Relaxed structures from a DFT study of self-trapped holes (a peroxide at charge +2) in amorphous In-Ga-Zn oxide (In:Ga:Zn = 2:3:1)

They can include metastable forms and reference structures, such as a clean host or a free molecule. Learned potentials proposed many of the starting structures, and made any amorphous part.

A periodic cell (Ga36In24O102Zn12), relaxed in r2SCAN:
174
Lattice="12.9499 0 0 0 12.9499 0 0 0 12.9499" pbc="T T T"
O 7.699 2.304 0.028
O 7.954 6.362 0.114
O 0.207 6.908 0.106
Ga 0.333 0.192 0.16
O 4.745 0.727 0.257
In 11.541 3.198 0.276
Zn 9.971 10.4 0.4
O 6.357 8.772 0.515
O 0.215 1.997 0.752
Zn 9.588 5.614 0.797
O 6.764 11.41 0.806
O 1.786 12.165 0.927
In 6.536 5.273 1.237
O 2.678 2.514 1.515
In 12.235 8.362 1.523
O 9.501 12.056 1.464
O 10.112 2.072 1.621
O 3.18 5.633 1.601
O 5.535 3.483 1.715
In 1.065 5.596 1.699
O 1.954 8.632 1.747
O 12.239 12.601 1.719
In 3.267 0.506 1.773
Ga 8.34 2.512 1.77
Ga 7.757 12.514 1.826
O 10.438 6.903 1.887
O 12.3 4.326 2.011
In 3.893 7.7 2.041
Ga 6.633 9.832 2.02
O 8.285 4.325 2.215
O 10.174 9.598 2.181
Ga 10.953 0.726 2.522
O 7.341 1.155 2.557
O 5.647 6.544 2.571
In 0.726 2.517 2.732
O 4.974 9.515 2.73
In 3.76 3.971 2.755
O 4.641 12.44 2.932
O 0.158 6.993 2.995
O 7.755 8.488 2.979
Ga 9.564 8.105 3.056
In 0.692 11.734 3.056
O 12.81 9.727 3.159
Ga 9.584 11.075 3.211
Zn 11.528 5.824 3.292
O 7.612 11.214 3.278
O 1.776 0.674 3.405
Ga 1.521 8.712 3.636
Zn 5.778 0.882 3.711
O 12.045 1.757 3.71
O 1.68 4.118 3.694
Ga 4.089 10.823 3.667
Ga 6.737 7.209 3.85
O 10.227 12.689 3.934
O 3.106 7.779 4.027
O 2.287 10.64 3.958
O 4.354 2.151 4.104
Ga 8.478 4.343 4.099
O 9.185 2.54 4.452
O 10.276 4.934 4.543
O 8.105 6.155 4.514
O 10.698 7.591 4.479
O 4.384 4.831 4.615
O 9.913 10.096 4.721
Zn 2.713 1.396 4.962
O 6.965 3.517 4.973
In 11.154 3.046 5.051
In 11.866 9.393 5.099
Zn 6.874 11.531 5.117
O 12.643 11.758 5.24
Ga 5.17 3.346 5.283
O 5.821 7.697 5.334
O 4.972 11.011 5.277
O 6.749 0.585 5.533
Ga 1.384 4.395 5.546
In 3.93 6.635 5.503
O 0.817 8.715 5.494
Ga 9.64 6.577 5.644
Ga 11.033 12.754 5.613
Ga 7.925 2.066 5.717
O 12.515 4.382 5.962
O 1.941 6.048 6.115
O 2.324 2.965 6.189
O 11.161 1.46 6.423
O 8.78 8.111 6.481
Ga 9.419 10.027 6.495
O 7.556 10.331 6.51
In 1.345 11.753 6.536
O 2.628 0.416 6.616
Ga 6.915 8.377 6.647
Ga 1.052 7.513 6.837
Ga 4.31 10.595 6.913
O 9.977 11.905 6.893
O 5.198 2.708 7.014
O 11.159 9.596 7.157
Zn 5.763 0.729 7.342
O 9.979 5.883 7.341
O 8.418 2.504 7.423
O 2.6 10.353 7.388
O 4.392 5.994 7.48
Ga 11.993 5.182 7.61
O 12.341 7.069 7.563
O 5.404 9.215 7.572
Ga 2.471 1.996 7.78
Ga 4.994 4.323 8.034
O 5.168 11.904 7.967
O 7.019 7.269 8.185
Zn 6.671 10.672 8.246
In 10.243 1.944 8.27
O 2.163 7.787 8.287
In 11.395 11.313 8.408
O 0.429 11.822 8.407
O 0.704 4.83 8.488
Ga 8.813 6.889 8.475
O 11.197 3.795 8.696
O 7.1 0.748 8.824
O 0.924 1.867 8.808
O 3.406 3.683 8.832
O 6.597 4.304 8.89
In 2.489 5.76 8.933
In 5.036 7.646 8.967
Ga 7.328 2.598 9.148
Ga 11.696 7.89 9.13
O 3.526 1.096 9.187
O 9.829 8.34 9.244
O 11.062 0.354 9.279
In 2.037 9.621 9.44
Zn 0.083 3.362 9.586
O 12.705 9.363 9.632
O 7.991 10.835 9.555
Zn 4.261 12.268 9.698
In 1.143 0.168 9.954
O 4.028 9.129 10.028
O 8.945 2.777 10.11
O 4.483 5.94 10.107
O 8.653 5.875 10.05
Ga 4.097 2.527 10.168
Ga 7.456 12.533 10.206
Ga 9.243 9.723 10.332
O 2.555 11.601 10.319
O 11.731 6.473 10.359
In 10.332 4.728 10.473
O 10.692 10.9 10.479
O 5.886 2.41 10.606
In 6.639 5.598 10.624
O 1.869 6.266 10.876
O 6.491 7.779 10.943
O 5.811 12.113 10.91
Ga 10.756 12.839 11.029
O 8.812 0.085 11.319
O 12.32 4.062 11.288
Ga 12.492 10.181 11.359
Ga 0.204 5.776 11.502
O 1.358 9.65 11.646
O 12.583 12.178 11.578
O 1.53 1.122 11.798
Ga 9.038 1.952 11.78
O 3.535 3.191 11.796
In 4.883 8.95 11.9
O 10.838 1.518 11.965
In 3.471 5.478 12.129
O 8.906 9.303 12.074
O 5.643 4.883 12.325
Zn 2.418 11.153 12.302
Ga 7.643 8.021 12.409
O 9.878 4.222 12.5
In 5.56 2.635 12.721
Ga 1.898 2.717 12.707
Ga 5.392 12.045 12.701
O 1.468 4.516 12.797
O 3.679 7.531 12.807
Zn 1.78 8.14 12.765
O 4.189 10.69 12.806
O 11.707 9.648 12.902

A periodic cell (Ga36In24O102Zn12, charge +2), relaxed in r2SCAN:
174
Lattice="12.9499 0 0 0 12.9499 0 0 0 12.9499" pbc="T T T"
O 7.931 6.383 0.05
O 0.262 7.026 0.133
Ga 0.122 0.098 0.229
O 4.652 0.751 0.19
In 11.513 3.19 0.239
Zn 9.967 10.494 0.392
O 0.318 1.949 0.477
O 6.35 8.777 0.605
O 1.759 12.314 0.708
Zn 9.54 5.611 0.803
O 6.715 11.421 0.816
In 6.517 5.266 1.267
O 2.622 2.587 1.544
In 12.107 8.372 1.462
O 9.479 12.096 1.495
O 10.078 2.078 1.581
In 3.22 0.545 1.725
Ga 8.292 2.52 1.727
O 5.518 3.465 1.708
In 1.113 5.625 1.738
O 3.209 5.657 1.727
O 2.066 8.699 1.841
Ga 7.718 12.525 1.815
O 12.152 12.596 1.771
O 12.348 4.287 1.943
O 10.416 6.91 1.88
In 3.931 7.691 2.139
Ga 6.596 9.85 2.099
O 8.262 4.33 2.208
O 10.15 9.605 2.156
O 7.317 1.165 2.545
Ga 10.834 0.734 2.558
O 5.657 6.509 2.64
In 0.673 2.539 2.654
In 3.792 3.978 2.837
O 4.921 9.551 2.795
O 4.57 12.473 2.924
O 0.145 6.995 2.989
O 7.736 8.465 3.039
Ga 9.547 8.136 3.091
O 12.818 9.677 3.099
In 0.598 11.712 3.103
Ga 9.546 11.073 3.215
O 1.673 0.668 3.269
Zn 11.499 5.807 3.265
O 7.584 11.189 3.253
Ga 1.391 8.446 3.601
Zn 5.75 0.895 3.698
O 12.007 1.765 3.654
O 1.635 4.109 3.711
Ga 4.045 10.881 3.731
Ga 6.745 7.174 3.917
O 10.153 12.684 3.973
O 4.326 2.163 4.096
Ga 8.432 4.304 4.103
O 3.047 7.709 4.11
O 2.248 10.883 4.191
O 9.166 2.53 4.395
O 10.263 4.906 4.491
O 10.703 7.559 4.465
O 8.075 6.09 4.584
O 9.837 10.016 4.686
Zn 2.652 1.318 4.795
O 4.337 4.771 4.784
In 11.13 3.021 5.037
O 6.916 3.434 5.002
In 11.835 9.422 5.043
Zn 6.892 11.44 5.105
O 12.571 11.713 5.129
O 4.992 10.972 5.31
O 6.829 0.481 5.444
Ga 5.143 3.271 5.401
O 5.808 7.666 5.385
O 0.779 8.693 5.44
Ga 1.352 4.323 5.56
Ga 9.659 6.514 5.62
In 3.922 6.612 5.598
Ga 11.015 12.744 5.635
Ga 7.946 1.992 5.659
O 12.472 4.358 5.942
O 2.205 2.81 6.144
In 1.507 11.573 6.188
O 1.91 5.956 6.253
O 2.829 0.257 6.397
O 11.071 1.46 6.431
O 8.807 8.034 6.536
Ga 9.432 9.97 6.497
O 7.572 10.261 6.521
Ga 6.915 8.339 6.685
Ga 0.967 7.502 6.781
O 9.971 11.841 6.885
O 5.014 2.305 6.997
Ga 4.335 10.579 6.955
O 11.198 9.557 7.104
Zn 6.001 0.552 7.264
O 9.991 5.801 7.311
Ga 3.211 1.883 7.37
O 8.298 2.415 7.395
O 2.625 10.351 7.448
Ga 11.897 5.11 7.593
O 4.306 6.15 7.635
O 12.319 6.997 7.572
O 5.43 9.209 7.625
O 0.364 12.03 7.92
O 5.205 11.875 8.007
O 7.046 7.247 8.226
In 10.095 1.923 8.302
O 2.007 7.784 8.265
Zn 6.715 10.633 8.27
O 0.596 4.611 8.45
Ga 8.874 6.929 8.408
In 11.43 11.285 8.358
Ga 4.992 4.721 8.624
In 2.286 5.726 8.718
O 3.43 3.734 8.815
O 11.112 3.755 8.779
O 7.148 0.65 8.873
O 6.692 4.294 8.963
O 3.232 1.062 9.069
In 5.127 7.703 9.079
Ga 11.758 7.945 9.095
O 11.118 0.366 9.219
Ga 7.168 2.511 9.195
O 9.895 8.374 9.211
In 1.301 0.035 9.417
In 2.066 9.53 9.445
O 12.739 9.503 9.537
O 8.012 10.783 9.588
Zn 12.874 3.379 9.705
Zn 4.328 12.286 9.702
O 8.773 5.977 10.038
O 8.822 2.697 10.099
O 4.755 5.885 10.142
O 4.005 9.086 10.108
Ga 3.749 2.517 10.223
Ga 9.299 9.712 10.343
O 2.569 11.608 10.251
Ga 7.495 12.456 10.267
O 0.596 1.708 10.382
O 11.84 6.586 10.379
O 10.737 10.916 10.443
O 5.598 2.286 10.492
In 10.394 4.841 10.54
O 1.963 6.175 10.734
In 6.882 5.671 10.793
O 5.817 12.08 10.941
O 1.844 2.141 11.04
O 6.519 7.874 10.996
Ga 10.81 12.872 10.971
O 8.869 0.022 11.348
Ga 12.496 10.229 11.332
O 12.302 4.221 11.408
Ga 0.297 5.886 11.532
O 1.351 9.647 11.62
O 12.602 12.219 11.577
Ga 9.017 1.913 11.758
O 10.832 1.55 11.928
O 3.611 3.338 11.933
In 4.888 8.979 11.983
In 3.559 5.544 12.063
O 8.943 9.344 12.097
Zn 2.393 11.187 12.217
O 5.74 4.867 12.334
O 9.813 4.22 12.498
Ga 7.66 8.11 12.477
In 5.549 2.646 12.664
Ga 5.349 12.064 12.723
Ga 1.909 2.949 12.772
O 1.502 4.722 12.814
O 3.68 7.525 12.845
O 4.132 10.715 12.818
O 7.657 2.254 12.938
Zn 1.821 8.273 12.898
O 11.707 9.744 12.89

A periodic cell (Ga36In24O102Zn12, charge +2), relaxed in HSE06:
174
Lattice="12.9499 0 0 0 12.9499 0 0 0 12.9499" pbc="T T T"
O 7.916 6.396 0.065
O 0.272 7.029 0.133
Ga 0.131 0.106 0.237
O 4.671 0.751 0.209
In 11.513 3.19 0.229
Zn 9.967 10.468 0.393
O 0.315 1.961 0.466
O 6.356 8.799 0.593
O 1.786 12.361 0.65
Zn 9.525 5.634 0.8
O 6.702 11.429 0.841
In 6.501 5.266 1.261
O 2.612 2.585 1.539
In 12.11 8.374 1.469
O 9.481 12.081 1.498
O 10.082 2.07 1.572
In 3.212 0.551 1.716
Ga 8.3 2.516 1.709
O 5.479 3.491 1.691
In 1.1 5.634 1.72
O 3.164 5.678 1.835
Ga 7.729 12.515 1.825
O 12.178 12.608 1.79
O 12.365 4.288 1.921
O 10.42 6.922 1.88
O 2.071 8.691 1.859
Ga 6.584 9.85 2.099
O 8.242 4.318 2.203
In 3.916 7.681 2.176
O 10.157 9.602 2.164
O 7.318 1.165 2.521
Ga 10.846 0.741 2.56
In 0.668 2.54 2.641
O 5.668 6.531 2.62
In 3.766 3.974 2.848
O 4.908 9.56 2.79
O 4.539 12.484 2.934
O 0.138 7 2.976
O 7.736 8.468 3.044
Ga 9.545 8.136 3.088
O 12.82 9.682 3.111
Ga 9.553 11.072 3.213
In 0.579 11.724 3.152
O 1.664 0.671 3.259
Zn 11.493 5.812 3.257
O 7.592 11.184 3.257
O 12.002 1.791 3.644
Ga 1.381 8.434 3.608
Zn 5.746 0.9 3.682
O 1.622 4.061 3.739
Ga 4.033 10.886 3.736
Ga 6.748 7.171 3.913
O 10.172 12.68 3.966
O 4.324 2.171 4.096
Ga 8.433 4.3 4.093
O 3.048 7.739 4.149
O 2.239 10.906 4.209
O 9.165 2.537 4.403
O 10.265 4.902 4.483
O 10.687 7.562 4.468
O 8.08 6.085 4.57
O 9.853 10.027 4.688
Zn 2.64 1.329 4.791
O 4.339 4.771 4.786
In 11.123 3.019 5.037
O 6.919 3.436 5.002
In 11.829 9.412 5.047
Zn 6.885 11.435 5.104
O 12.574 11.723 5.15
O 4.985 10.96 5.31
O 6.83 0.485 5.435
Ga 5.149 3.273 5.392
O 5.817 7.639 5.391
O 0.752 8.665 5.437
Ga 1.336 4.305 5.575
Ga 9.65 6.509 5.617
In 3.917 6.601 5.6
Ga 11.006 12.748 5.638
Ga 7.942 1.995 5.658
O 12.459 4.339 5.959
O 2.197 2.806 6.165
In 1.507 11.572 6.202
O 1.9 5.944 6.253
O 2.801 0.263 6.4
O 11.051 1.465 6.428
O 8.804 8.029 6.536
Ga 9.435 9.966 6.491
O 7.577 10.249 6.514
Ga 6.917 8.328 6.685
Ga 0.953 7.487 6.782
O 9.972 11.837 6.881
O 5.012 2.304 6.981
Ga 4.338 10.565 6.956
O 11.197 9.572 7.105
Zn 6.008 0.552 7.258
O 9.988 5.8 7.305
Ga 3.223 1.879 7.36
O 8.29 2.388 7.396
O 2.627 10.351 7.449
Ga 11.892 5.103 7.602
O 4.295 6.16 7.638
O 12.313 6.987 7.59
O 5.436 9.204 7.629
O 0.359 12.029 7.929
O 5.209 11.866 7.996
O 7.052 7.251 8.233
In 10.085 1.94 8.308
O 1.988 7.778 8.262
Zn 6.728 10.636 8.254
Ga 8.877 6.92 8.41
In 11.422 11.302 8.352
O 0.591 4.605 8.452
Ga 4.99 4.737 8.624
In 2.273 5.723 8.7
O 3.438 3.752 8.825
O 11.104 3.763 8.803
O 7.123 0.647 8.883
O 6.679 4.286 8.965
O 3.251 1.075 9.059
In 5.137 7.706 9.08
Ga 11.766 7.941 9.111
O 11.087 0.371 9.21
Ga 7.154 2.506 9.204
O 9.902 8.357 9.22
In 1.355 0.041 9.364
In 2.067 9.514 9.447
O 12.755 9.482 9.558
O 8.01 10.778 9.591
Zn 12.872 3.373 9.716
Zn 4.354 12.283 9.701
O 8.775 5.956 10.034
O 8.805 2.673 10.089
O 4.776 5.896 10.137
O 3.99 9.044 10.122
Ga 3.752 2.53 10.222
O 2.578 11.604 10.218
Ga 9.308 9.712 10.332
Ga 7.505 12.452 10.265
O 0.664 1.699 10.357
O 11.851 6.586 10.396
O 10.746 10.91 10.415
O 5.591 2.29 10.503
In 10.425 4.877 10.557
O 1.971 6.161 10.711
In 6.888 5.669 10.787
O 1.856 2.13 11.034
O 6.508 7.864 11.002
O 5.833 12.097 10.952
Ga 10.816 12.882 10.965
O 8.879 0.014 11.346
Ga 12.5 10.229 11.339
O 12.331 4.225 11.416
Ga 0.32 5.887 11.536
O 1.358 9.659 11.629
O 12.556 12.212 11.617
Ga 9.009 1.901 11.742
O 10.822 1.57 11.911
O 3.615 3.349 11.93
In 3.573 5.544 12.009
In 4.873 8.947 11.996
O 8.941 9.336 12.08
Zn 2.41 11.203 12.189
O 5.753 4.869 12.322
O 9.853 4.259 12.496
Ga 7.653 8.114 12.471
In 5.543 2.649 12.666
Ga 5.355 12.062 12.726
Ga 1.914 2.961 12.766
O 1.547 4.742 12.81
O 4.146 10.708 12.779
O 7.662 2.279 12.923
O 3.682 7.488 12.863
Zn 1.831 8.28 12.911
O 11.705 9.712 12.883

A periodic cell (Ga36In24O102Zn12), relaxed in HSE06:
174
Lattice="12.9499 0 0 0 12.9499 0 0 0 12.9499" pbc="T T T"
O 7.701 2.318 0.021
O 7.924 6.352 0.114
O 0.215 6.909 0.084
Ga 0.336 0.188 0.174
O 4.747 0.718 0.276
In 11.547 3.19 0.26
Zn 9.976 10.359 0.403
O 6.367 8.786 0.491
O 0.213 1.995 0.747
Zn 9.557 5.605 0.782
O 6.748 11.411 0.83
O 1.794 12.171 0.92
In 6.514 5.262 1.238
O 2.673 2.498 1.518
In 12.252 8.362 1.536
O 9.495 12.021 1.464
O 10.114 2.062 1.616
O 3.151 5.633 1.645
O 5.502 3.491 1.702
In 1.051 5.601 1.667
O 12.255 12.613 1.745
In 3.258 0.498 1.779
Ga 8.344 2.5 1.758
O 1.947 8.607 1.759
Ga 7.764 12.494 1.843
O 10.419 6.887 1.873
O 12.316 4.314 1.977
Ga 6.627 9.82 2.012
In 3.874 7.678 2.061
O 8.263 4.306 2.213
O 10.191 9.579 2.191
Ga 10.967 0.741 2.536
O 7.344 1.146 2.541
O 5.655 6.559 2.554
In 0.721 2.516 2.719
O 4.966 9.514 2.712
In 3.734 3.962 2.76
O 4.625 12.452 2.949
O 0.124 6.971 2.958
Ga 9.561 8.085 3.039
O 7.756 8.486 2.97
In 0.682 11.751 3.097
O 12.821 9.734 3.174
Ga 9.599 11.068 3.206
Zn 11.511 5.803 3.26
O 7.625 11.207 3.291
O 1.768 0.679 3.407
Ga 1.551 8.765 3.647
Zn 5.779 0.896 3.708
O 12.043 1.788 3.709
O 1.676 4.072 3.719
Ga 4.101 10.822 3.663
Ga 6.741 7.207 3.844
O 2.297 10.639 3.919
O 10.247 12.686 3.928
O 3.115 7.799 4.046
O 4.354 2.164 4.111
Ga 8.483 4.336 4.091
O 9.184 2.543 4.472
O 10.278 4.926 4.537
O 8.11 6.15 4.494
O 10.68 7.591 4.473
O 4.386 4.839 4.601
O 9.953 10.12 4.724
Zn 2.703 1.414 4.967
O 6.971 3.522 4.969
In 11.148 3.045 5.061
In 11.864 9.357 5.097
Zn 6.867 11.539 5.128
Ga 5.178 3.362 5.271
O 5.83 7.678 5.332
O 4.965 10.992 5.281
O 12.668 11.789 5.259
O 6.74 0.599 5.539
In 3.93 6.628 5.497
O 0.81 8.699 5.488
Ga 1.379 4.382 5.56
Ga 9.626 6.58 5.639
Ga 11.036 12.751 5.613
Ga 7.916 2.075 5.727
O 12.511 4.367 5.975
O 1.942 6.042 6.104
O 2.319 2.964 6.219
O 11.15 1.46 6.423
O 8.771 8.123 6.444
Ga 9.423 10.019 6.479
O 7.563 10.333 6.513
O 2.611 0.42 6.617
Ga 6.915 8.381 6.639
In 1.326 11.783 6.592
Ga 1.05 7.5 6.83
Ga 4.304 10.591 6.92
O 9.982 11.899 6.888
O 5.209 2.749 7.003
O 11.159 9.602 7.156
O 9.963 5.897 7.339
Zn 5.741 0.748 7.362
O 8.421 2.498 7.431
O 2.591 10.374 7.401
O 4.395 6.013 7.475
Ga 12.002 5.182 7.614
O 12.338 7.064 7.559
O 5.403 9.212 7.571
Ga 2.487 1.985 7.794
Ga 4.997 4.345 8.032
O 5.168 11.898 7.963
O 7.033 7.29 8.183
Zn 6.676 10.677 8.238
In 10.245 1.956 8.266
O 2.143 7.785 8.287
In 11.367 11.32 8.405
O 0.387 11.839 8.43
O 0.716 4.84 8.483
Ga 8.81 6.874 8.493
O 11.201 3.8 8.699
O 7.086 0.767 8.836
O 3.422 3.713 8.846
O 0.973 1.859 8.861
O 6.592 4.312 8.9
In 2.497 5.77 8.93
In 5.058 7.646 8.969
O 3.626 1.133 9.133
Ga 11.692 7.895 9.12
Ga 7.335 2.612 9.153
O 9.825 8.337 9.243
O 11.039 0.363 9.275
In 2.049 9.608 9.447
Zn 0.097 3.371 9.578
O 12.713 9.347 9.649
O 7.976 10.837 9.572
Zn 4.261 12.29 9.695
In 1.097 0.15 9.985
O 4.024 9.098 10.035
O 8.954 2.782 10.106
O 8.647 5.859 10.06
O 4.491 5.953 10.1
Ga 4.129 2.552 10.159
Ga 7.45 12.544 10.207
O 11.729 6.468 10.34
Ga 9.24 9.726 10.325
O 2.546 11.617 10.296
In 10.34 4.731 10.473
O 10.689 10.902 10.468
O 5.907 2.442 10.627
In 6.628 5.587 10.636
O 1.876 6.245 10.866
O 6.483 7.763 10.944
O 5.809 12.147 10.919
Ga 10.744 12.846 11.023
O 8.81 0.096 11.31
O 12.334 4.075 11.288
Ga 12.499 10.173 11.362
Ga 0.203 5.789 11.482
O 1.37 9.658 11.642
O 12.571 12.177 11.588
O 1.523 1.115 11.803
Ga 9.036 1.96 11.773
O 3.546 3.17 11.793
In 4.872 8.919 11.907
O 10.83 1.52 11.961
In 3.468 5.467 12.116
O 8.914 9.276 12.06
O 5.623 4.889 12.327
Zn 2.429 11.168 12.29
Ga 7.639 8.01 12.399
O 9.9 4.221 12.489
In 5.554 2.623 12.729
Ga 1.913 2.706 12.707
Ga 5.395 12.041 12.704
O 1.506 4.509 12.792
O 3.677 7.507 12.823
Zn 1.785 8.147 12.77
O 4.199 10.681 12.765
O 11.726 9.63 12.907

A periodic cell (Ga36In24O102Zn12), relaxed in r2SCAN:
174
Lattice="12.9499 0 0 0 12.9499 0 0 0 12.9499" pbc="T T T"
O 7.721 2.321 0.018
O 11.791 9.79 0.005
O 0.21 6.917 0.129
O 4.736 0.805 0.25
In 11.696 3.187 0.164
O 8.11 6.533 0.338
Ga 0.176 12.931 0.32
Zn 10.009 10.473 0.443
O 0.329 1.808 0.527
O 6.38 8.855 0.563
Zn 9.722 5.619 0.779
O 6.749 11.479 0.846
O 1.807 12.208 0.81
In 6.639 5.34 1.234
O 2.644 2.557 1.484
O 3.148 5.649 1.456
In 12.252 8.38 1.508
O 9.504 12.101 1.523
O 10.141 2.056 1.586
In 3.253 0.542 1.738
O 5.556 3.584 1.653
In 1.042 5.551 1.705
Ga 8.376 2.528 1.754
O 1.907 8.608 1.769
O 12.181 12.489 1.847
O 10.536 6.931 1.901
Ga 7.751 12.558 1.87
In 3.896 7.769 2.027
O 12.258 4.245 2.058
Ga 6.595 9.898 2.079
O 8.324 4.326 2.225
O 10.174 9.62 2.204
O 5.635 6.59 2.54
Ga 10.875 0.705 2.558
O 7.344 1.209 2.573
In 0.696 2.512 2.632
In 3.774 4.013 2.678
O 4.907 9.594 2.755
O 4.605 12.493 2.945
Ga 9.558 8.1 3.036
O 7.751 8.526 3.031
O 0.183 6.934 3.052
O 12.847 9.662 3.206
In 0.655 11.714 3.223
O 1.728 0.695 3.316
Zn 11.516 5.788 3.321
Ga 9.547 11.065 3.261
O 7.592 11.244 3.313
O 1.676 4.13 3.62
Ga 1.385 8.394 3.645
Zn 5.775 0.909 3.737
O 12.046 1.727 3.674
Ga 4.052 10.906 3.742
Ga 6.723 7.219 3.848
O 4.348 2.202 4.039
O 3.097 7.76 4.013
O 10.169 12.689 3.99
Ga 8.454 4.323 4.11
O 2.285 10.909 4.274
O 9.159 2.531 4.492
O 4.383 4.864 4.539
O 10.253 4.919 4.55
O 8.094 6.157 4.499
O 10.678 7.587 4.481
O 9.903 10.086 4.762
Zn 2.717 1.396 4.852
In 11.149 3.019 5.021
O 6.938 3.531 4.985
In 11.854 9.361 5.134
Zn 6.891 11.596 5.197
Ga 5.131 3.385 5.261
O 5.023 11.003 5.296
O 12.6 11.725 5.257
O 5.818 7.663 5.357
Ga 1.384 4.387 5.486
In 3.925 6.611 5.505
O 0.809 8.649 5.516
O 6.686 0.611 5.564
Ga 9.63 6.551 5.626
Ga 11.013 12.742 5.644
Ga 7.869 2.068 5.753
O 12.512 4.389 5.891
O 2.34 2.958 6.112
O 1.927 6.046 6.057
O 11.156 1.453 6.412
In 1.455 11.646 6.396
O 2.666 0.368 6.472
Ga 9.424 10.036 6.539
O 7.573 10.305 6.528
O 8.78 8.06 6.572
Ga 6.91 8.333 6.681
Ga 1.076 7.47 6.886
Ga 4.354 10.597 6.921
O 5.123 2.764 6.99
O 9.988 11.902 6.953
O 11.158 9.582 7.165
O 10.02 5.881 7.316
O 2.655 10.28 7.386
Zn 5.54 0.817 7.517
O 8.37 2.495 7.456
Ga 11.959 5.178 7.545
O 4.344 5.933 7.489
O 12.358 7.072 7.604
O 5.427 9.2 7.561
Ga 2.515 1.912 7.651
O 5.212 11.857 7.998
Ga 4.922 4.264 8.133
In 10.198 1.915 8.243
O 6.991 7.237 8.251
O 2.212 7.736 8.339
Zn 6.713 10.652 8.271
O 0.528 11.75 8.335
O 0.675 4.828 8.419
Ga 8.851 6.95 8.427
In 11.482 11.295 8.388
O 0.93 1.785 8.607
O 11.174 3.759 8.596
O 7.067 0.745 8.859
O 3.764 1.114 8.893
O 3.331 3.688 8.949
O 6.555 4.272 8.939
In 4.871 7.662 8.857
In 2.443 5.688 9.013
Ga 7.255 2.575 9.223
Ga 11.732 7.852 9.194
O 11.161 0.376 9.252
O 9.879 8.363 9.28
Zn 0.091 3.278 9.413
In 2.052 9.671 9.413
O 12.726 9.361 9.631
O 8.044 10.842 9.568
Zn 4.293 12.293 9.704
In 1.128 0.19 9.889
O 8.732 5.894 9.985
O 4.043 9.187 10.018
O 8.917 2.765 10.131
O 4.529 6.038 10.111
Ga 7.457 12.526 10.22
Ga 3.777 2.407 10.32
O 2.568 11.671 10.304
In 10.354 4.689 10.412
O 11.772 6.458 10.428
Ga 9.293 9.748 10.363
In 6.705 5.758 10.486
O 10.771 10.935 10.498
O 5.669 2.321 10.615
O 5.827 12.069 10.933
O 1.912 6.127 10.994
O 6.614 7.878 11.011
Ga 10.767 12.861 10.979
O 12.301 3.96 11.094
O 2.155 1.616 11.191
O 8.84 0.082 11.3
Ga 12.533 10.189 11.348
O 12.705 12.27 11.55
Ga 0.209 5.663 11.551
O 1.391 9.652 11.622
Ga 9.066 1.946 11.798
In 4.984 9.048 11.861
O 10.857 1.489 11.971
O 3.608 3.524 11.951
In 3.714 5.637 12.121
O 8.98 9.377 12.12
O 5.878 5.009 12.264
Zn 2.462 11.159 12.25
O 9.991 4.237 12.492
Ga 7.708 8.102 12.505
Ga 1.972 2.796 12.644
In 5.591 2.739 12.668
Ga 5.393 12.12 12.725
O 3.734 7.664 12.797
Zn 1.792 8.128 12.757
O 4.214 10.736 12.812
O 1.016 4.359 12.897
